Relaxed surfaces of Ag3TeS (P-3)

Miller indices refer to the conventional cell with roughly a = 7.0 Å, c = 5.0 Å. A slab's termination, or an adsorbate's site, needn't be the most stable one. Unless it was free, the lattice is the bulk crystal's, which may come from another functional.

A (10-11) slab (18 Ag, 6 S and 6 Te atoms), relaxed in r2SCAN+rVV10 with the first 12 atoms held:
30
Lattice="6.9163 0 0 3.4581 7.8208 0 0 0 25.749" pbc="T T F"
Ag 5.147 5.639 10.846
Ag 5.227 2.708 11.051
S 3.458 0.923 11.735
Ag 1.009 1.806 11.809
Ag 2.778 4.3 11.97
Te 6.916 4.42 12.795
Te 3.458 7.16 12.954
Ag 7.596 7.28 13.779
Ag 5.907 1.954 13.94
S 3.458 2.836 14.014
Ag 1.689 1.052 14.698
Ag 5.227 5.941 14.903
S 6.76 6.747 6.659
Ag 4.855 0.464 7.821
Ag 5.355 5.242 7.976
Ag 8.282 5.411 7.979
Ag 1.895 0.231 8.299
Te 6.842 1.921 8.885
Te 3.295 4.066 9.203
Ag 9.752 7.029 9.986
S 7.006 7.307 10.292
S 3.368 4.273 15.457
Ag 7.538 4.551 15.763
Te 7.079 7.514 16.546
Te 6.99 1.838 16.864
Ag 5.021 3.528 17.45
Ag 9.009 6.169 17.77
Ag 5.019 6.338 17.773
Ag 2.061 3.295 17.928
S 3.614 4.833 19.09

A (2-1-11) slab (24 Ag, 8 S and 8 Te atoms), relaxed in r2SCAN+rVV10 with the first 16 atoms held:
40
Lattice="8.5512 0 0 0.1603 8.5497 0 0 0 24.8842" pbc="T T F"
S 5.039 4.946 10.174
Ag 2.035 2.878 10.675
Ag 8.403 4.835 10.947
Ag 3.426 6.774 11.088
Ag 1.083 0.182 11.36
Te 3.882 1.013 11.909
S 6.79 6.664 11.861
Ag 5.956 3.315 11.985
Ag 0.118 2.647 12.899
Te 2.193 4.949 12.976
S 7.997 7.848 13.024
Ag 4.992 5.78 13.525
Ag 2.809 7.738 13.796
Ag 6.223 1.127 13.938
Ag 4.04 3.084 14.209
S 1.035 1.016 14.71
S 0.854 2.803 6.629
Te 5.925 8.057 7.047
Ag 7.442 1.608 7.321
Ag 1.7 1.008 7.97
Ag 4.621 1.701 8.265
Ag 1.023 4.53 8.287
Ag 3.683 7.428 8.326
Ag 6.953 6.063 8.751
S 3.708 3.861 8.95
Te 1.148 7.086 9.126
Ag 5.888 8.4 10.091
Te 7.817 2.202 10.182
Te 6.809 3.76 14.702
Ag 0.347 6.112 14.793
Te 5.088 7.426 15.758
S 2.367 2.101 15.935
Ag 7.833 8.449 16.133
Ag 5.052 1.432 16.597
Ag 1.454 4.261 16.619
Ag 2.552 7.083 16.559
Ag 4.375 4.954 16.914
Ag 7.184 4.354 17.563
Te 0.31 6.455 17.837
S 5.221 3.159 18.255

A (10-10) slab (18 Ag, 6 S and 6 Te atoms), relaxed in r2SCAN+rVV10:
30
Lattice="5.0287 0 0 0 6.9163 0 0 0 31.2494" pbc="T T F"
Te 0.641 0.083 6.728
Ag 4.271 1.865 8.126
Ag 1.218 4.909 8.199
Ag 3.878 6.125 8.905
Ag 1.566 0.677 9.341
S 3.622 3.618 9.642
S 1.569 3.254 9.909
Ag 0.804 5.418 11.391
Te 3.316 0.114 11.579
Ag 4.307 2.745 12.036
Ag 0.943 0.698 13.267
Te 1.528 3.532 13.651
Ag 4.141 5.157 13.719
Ag 4.193 2.444 14.968
S 3.539 6.907 15.504
S 1.49 0.01 15.745
Ag 0.836 4.472 16.282
Ag 0.888 1.759 17.531
Te 3.501 3.384 17.598
Ag 4.086 6.218 17.982
Ag 0.722 4.171 19.214
Te 1.713 6.802 19.671
Ag 4.224 1.498 19.859
S 3.459 3.662 21.34
S 1.407 3.298 21.607
Ag 3.463 6.239 21.908
Ag 1.15 0.792 22.344
Ag 3.811 2.008 23.05
Ag 0.758 5.052 23.124
Te 4.388 6.833 24.522

A (11-22) slab (36 Ag, 12 S and 12 Te atoms), relaxed in r2SCAN+rVV10 with the first 22 atoms held:
60
Lattice="8.5512 0 0 0 11.9793 0 0 0 26.0124" pbc="T T F"
Ag 4.992 10.173 10.678
Ag 1.243 1.806 11.267
Te 7.947 3.993 11.734
Ag 0.629 6.618 11.714
S 7.997 0 11.803
Ag 0.363 9.544 11.908
Ag 3.076 8.425 12.071
Te 4.042 1.997 12.245
S 3.993 5.99 12.176
Ag 2.809 11.351 12.265
Ag 2.195 4.183 12.712
Ag 6.997 7.796 13.301
Ag 6.383 0.629 13.748
S 5.2 5.99 13.836
Te 5.15 9.983 13.768
Ag 6.117 3.555 13.941
Ag 0.279 2.435 14.105
S 1.196 0 14.21
Ag 0.012 5.361 14.299
Te 1.246 7.986 14.278
Ag 7.949 10.173 14.745
Ag 4.2 1.806 15.335
S 6.092 11.139 6.501
Ag 5.776 1.444 7.173
Te 5.457 4.042 7.69
S 1.344 6.19 7.704
Ag 8.158 11.911 7.885
Ag 4.071 11.321 7.991
Ag 8.033 2.875 8.159
Te 1.823 1.519 8.311
Ag 6.394 9.523 8.259
Ag 7.603 5.618 8.362
Ag 0.426 8.396 8.568
S 2.298 5.952 9.539
Ag 4.052 7.791 9.482
Te 2.307 10.091 9.712
Ag 3.071 3.533 9.804
Ag 5.676 2.264 9.964
S 6.749 11.942 10.162
Ag 5.461 5.111 10.295
Te 6.808 7.76 10.257
Ag 3.732 6.869 15.718
Te 2.385 4.219 15.755
S 2.443 0.038 15.85
Ag 3.517 9.715 16.048
Ag 6.122 8.446 16.208
Te 6.886 1.888 16.301
Ag 5.141 4.188 16.53
S 6.894 6.027 16.473
Ag 0.215 3.584 17.444
Ag 1.589 6.361 17.651
Te 7.369 10.46 17.701
Ag 2.798 2.456 17.754
Ag 1.16 9.104 17.853
Ag 5.121 0.659 18.021
Ag 1.035 0.068 18.128
S 7.848 5.789 18.308
Te 3.735 7.938 18.322
Ag 3.417 10.535 18.84
S 3.101 0.84 19.512

A (4-2-21) slab (42 Ag, 14 S and 14 Te atoms), relaxed in r2SCAN+rVV10 with the first 28 atoms held:
70
Lattice="11.9793 0 0 5.9897 10.6354 0 0 0 25.5579" pbc="T T F"
Te 15.972 8.024 10.632
S 11.979 8.104 10.66
Ag 14.414 10.549 10.782
Ag 13.786 3.363 10.901
Ag 4.183 5.023 11.387
Ag 9.544 8.473 11.506
S 5.99 0.283 11.628
Te 1.997 0.363 11.655
Ag 6.618 8.366 11.817
Ag 11.351 4.776 12.105
Te 9.983 2.144 12.268
S 5.99 2.224 12.295
Ag 8.425 4.669 12.417
Ag 13.786 8.119 12.536
Ag 16.163 9.779 13.022
Ag 3.555 2.593 13.141
S 5.99 5.038 13.263
Te 13.976 5.118 13.29
Ag 12.608 2.486 13.453
Ag 11.351 9.532 13.74
Te 9.983 6.899 13.903
S 5.99 6.979 13.93
Ag 8.425 9.425 14.052
Ag 7.796 2.239 14.171
Ag 10.173 3.899 14.657
Ag 15.534 7.348 14.776
S 5.99 9.794 14.898
Te 13.976 9.874 14.925
S 5.157 8.426 6.894
Te 10.058 9.728 7.162
Ag 4.46 6.276 7.625
Ag 7.405 8.758 7.648
Ag 2.145 0.853 7.978
Te 8.177 1.38 7.976
S 11.784 1.475 8.145
Ag 5.53 1.874 8.224
Te 3.505 3.734 8.278
Ag 15.518 9.644 8.277
Ag 9.689 7.472 8.646
Ag 12.567 9.81 8.695
S 11.914 3.273 9.132
Ag 5.936 4.49 9.192
Ag 14.326 5.948 9.5
Ag 9.784 4.396 9.726
S 11.896 6.265 9.705
Ag 4.079 0.071 9.841
Ag 5.871 10.242 9.852
Te 7.764 6.226 10.099
Ag 7.695 2.67 10.367
Ag 4.284 4.592 15.191
Te 4.215 1.036 15.459
Ag 7.901 7.191 15.717
Ag 12.098 7.656 15.706
Ag 2.195 2.867 15.832
S 12.063 0.997 15.853
Ag 9.632 1.314 16.058
Ag 6.043 2.772 16.366
S 12.045 3.99 16.426
Ag 5.402 8.088 16.862
Ag 8.28 10.426 16.911
Te 8.474 3.528 17.28
Ag 6.449 5.389 17.334
Ag 14.43 8.253 17.281
S 12.175 5.788 17.413
Te 3.802 5.882 17.582
Ag 9.835 6.409 17.58
Ag 7.519 0.986 17.933
Ag 10.564 9.14 17.91
Te 7.911 8.17 18.396
S 12.812 9.471 18.664

A (21-31) slab (36 Ag, 12 S and 12 Te atoms), relaxed in r2SCAN+rVV10 with the first 23 atoms held:
60
Lattice="8.5512 0 0 -3.1176 11.8012 0 0 0 27.0301" pbc="T T F"
Ag -2.259 9.302 11.329
S 0.715 1.18 11.399
Ag 4.27 0.236 11.573
Ag 0.737 9.02 11.892
Te 1.712 6.078 11.967
Ag 4.376 7.215 12.128
Te 3.401 10.156 12.052
Ag 3.961 4.197 12.447
S 7.516 3.254 12.621
Ag -1.179 6.932 12.691
Ag 6.452 1.006 13.393
S 6.309 4.684 13.463
Ag 1.312 3.74 13.637
Ag 0.898 0.723 13.956
Te -1.246 9.583 14.032
Te 3.562 1.86 14.117
Ag 1.418 10.719 14.192
Ag 1.004 7.702 14.511
S 4.559 6.758 14.685
Ag 4.415 10.437 14.755
Ag 3.495 4.51 15.457
S 3.351 8.189 15.528
Ag -1.645 7.245 15.701
Te 4.564 10.829 7.167
Te 0.375 3.608 7.492
Ag 1.149 0.781 8.157
S 1.725 7.89 8.174
Ag 7.013 1.651 8.253
Ag 2.82 3.061 8.34
Ag -1.892 9.457 8.483
Ag 2.025 11.42 8.811
Ag 4.046 8.275 9.015
Ag 0.988 5.719 9.195
S 0.629 9.367 9.168
Te 4.891 2.482 9.867
Ag 3.832 5.41 9.878
Te 6.283 6.787 9.87
Ag 4.593 11.202 9.888
Ag 7.463 3.885 10.028
S -1.104 11.616 10.503
Ag 1.673 3.45 10.823
Ag 6.421 4.357 16.054
Ag 1.583 2.531 16.246
Te 7.85 0.896 16.323
Te 0.643 5.402 16.328
S 1.552 10.275 16.75
Ag 4.461 2.245 16.783
Ag -0.53 9.21 17.479
Ag 5.183 10.239 17.484
Ag 4.455 7.456 17.703
S 4.252 0.071 18.048
Ag 1.706 0.337 18.126
Ag -0.292 3.723 18.203
Te 4.603 4.643 18.26
Ag -1.29 6.362 18.278
Ag 6.289 1.179 18.86
Ag 2.582 3.024 18.998
Te 6.247 8.644 19.4
S 7.806 2.489 20.219
S 1.146 1.546 20.275

A (21-31) slab (54 Ag, 18 S and 18 Te atoms), relaxed in r2SCAN+rVV10 with the first 22 atoms held:
90
Lattice="8.5512 0 0 -3.1176 11.8012 0 0 0 33.2231" pbc="T T F"
Ag 1.004 7.702 14.511
S 4.559 6.758 14.685
Ag 4.415 10.437 14.755
Ag 3.495 4.51 15.457
S 3.351 8.189 15.528
Ag -1.645 7.245 15.701
Ag 6.492 4.228 16.021
Te 7.466 1.286 16.096
Te 0.604 5.364 16.181
Ag 1.579 2.422 16.257
Ag -1.953 11.206 16.576
S 1.601 10.263 16.749
Ag 4.575 2.14 16.82
Ag 0.538 8.015 17.522
S 0.394 11.693 17.592
Ag 3.949 10.749 17.766
Ag 3.534 7.732 18.085
Te 4.509 4.79 18.16
Te 6.198 8.868 18.245
Ag -1.379 5.927 18.321
Ag 6.758 2.91 18.64
S 1.762 1.966 18.814
Te 4.493 10.806 7.21
Te 0.321 3.564 7.508
S 1.676 7.812 8.069
Ag 1.104 0.707 8.203
Ag 6.991 1.599 8.331
Ag 2.722 3.004 8.444
Ag -1.985 9.421 8.498
Ag 1.99 11.378 8.77
Ag 3.97 8.16 8.96
S 0.578 9.327 8.998
Ag 1.029 5.658 9.219
Te 6.256 6.781 9.834
Te 4.844 2.442 9.899
Ag 3.85 5.303 9.911
Ag 7.418 3.899 9.984
Ag 4.508 11.058 9.966
S -1.067 11.549 10.509
Ag 1.573 3.421 10.952
S 0.685 1.055 11.385
Ag -2.168 9.245 11.39
Ag 4.355 0.165 11.582
Ag 0.717 8.944 11.61
Te 1.727 6.129 11.964
Ag 4.496 7.139 12.094
Te 3.307 10.048 12.163
S 7.482 3.22 12.527
Ag 3.925 4.144 12.525
Ag -1.098 6.849 12.622
Ag 6.495 0.958 13.36
S 6.307 4.656 13.422
Ag 1.21 3.785 13.747
Ag 0.896 0.715 13.943
Te -1.241 9.568 14.03
Te 3.541 1.848 14.127
Ag 1.347 10.772 14.218
Ag 1.682 5.63 18.83
S 0.566 3.412 19.67
Ag -2.427 11.595 19.666
Ag 4.082 2.566 19.881
Ag 0.543 11.302 20.114
Te 1.556 8.269 20.199
Te 6.416 0.574 20.273
Ag 4.156 9.61 20.453
S -1.303 5.489 20.837
Ag 3.853 6.662 20.815
Ag -1.39 9.162 20.818
Ag 1.12 5.905 21.646
Ag 6.244 3.372 21.862
S 6.192 6.962 21.88
Ag 0.628 3.067 22.243
Ag 4.429 1.192 22.395
Te 3.452 4.122 22.386
Te -0.993 11.387 22.492
Ag 7.264 0.974 22.919
S 4.434 9.062 22.951
Ag 2.294 7.906 23.375
Ag -0.522 8.849 23.509
Ag -1.174 6.054 23.967
Ag 2.584 2.479 24.316
Ag 1.636 5.162 24.309
S 3.927 10.623 24.257
Ag 1.349 10.793 24.286
Te 7.495 3.291 24.539
Ag -2.605 11.776 25.03
Ag 5.403 1.704 25.148
Te 0.676 7.424 25.49
S 2.092 1.265 26.332
S 3.948 0.254 26.425

A (31-40) slab (42 Ag, 14 S and 14 Te atoms), relaxed in r2SCAN+rVV10 with the first 28 atoms held:
70
Lattice="5.0287 0 0 0 24.937 0 0 0 26.0286" pbc="T T F"
Ag 0.864 2.645 10.855
Ag 0.864 7.022 10.985
Te 3.456 0.959 11.076
Ag 4.165 23.094 11.318
Ag 0.864 18.148 11.388
Te 1.573 15.346 11.63
Ag 4.165 9.283 11.721
Ag 4.165 13.66 11.851
S 1.488 4.796 12.184
S 3.541 4.796 12.184
Ag 0.864 20.868 12.516
Ag 0.864 0.308 12.647
Te 3.456 19.182 12.737
Ag 0.864 11.434 13.05
Ag 4.165 16.38 12.979
Te 1.573 8.632 13.291
Ag 4.165 2.569 13.382
Ag 4.165 6.946 13.512
S 1.488 23.019 13.845
S 3.541 23.019 13.845
Ag 0.864 14.154 14.178
Ag 0.864 18.531 14.308
Te 3.456 12.468 14.399
Ag 4.165 9.666 14.64
Ag 0.864 4.72 14.711
Te 1.573 1.918 14.952
Ag 4.165 20.793 15.043
Ag 4.165 0.233 15.174
S 4.578 0.002 6.467
Te 0.405 14.377 6.814
Ag 0.937 1.655 7.519
Ag 3.035 15.403 7.65
S 2.618 17.969 7.807
Ag 0.691 23.609 8.028
Te 1.321 4.156 8.416
Ag 4.027 12.762 8.419
Ag 3.17 24.927 8.447
S 4.532 18.455 8.518
Ag 3.705 2.737 8.823
Ag 1.763 19.954 8.896
Ag 0.727 16.364 9.043
Te 4.02 8.052 9.065
Ag 1.422 13.715 9.346
Ag 1.517 9.175 9.456
Ag 3.799 5.389 9.624
Te 1.693 22.304 10.068
Ag 4.273 20.388 10.219
S 1.533 11.457 10.528
S 3.605 11.627 10.519
S 1.423 16.187 15.51
S 3.495 16.358 15.501
Ag 0.756 7.427 15.81
Te 3.336 5.511 15.96
Ag 1.229 22.425 16.405
Ag 3.512 18.639 16.572
Ag 3.607 14.099 16.683
Ag 4.301 11.45 16.985
Te 1.009 19.763 16.963
Ag 3.266 7.86 17.132
Ag 1.324 0.14 17.205
S 0.496 9.359 17.51
Ag 1.859 2.887 17.582
Ag 1.001 15.052 17.61
Te 3.707 23.659 17.612
Ag 4.338 4.205 18.001
S 2.41 9.845 18.221
Ag 1.994 12.411 18.378
Ag 4.092 1.222 18.51
Te 4.624 13.438 19.215
S 0.45 2.875 19.562
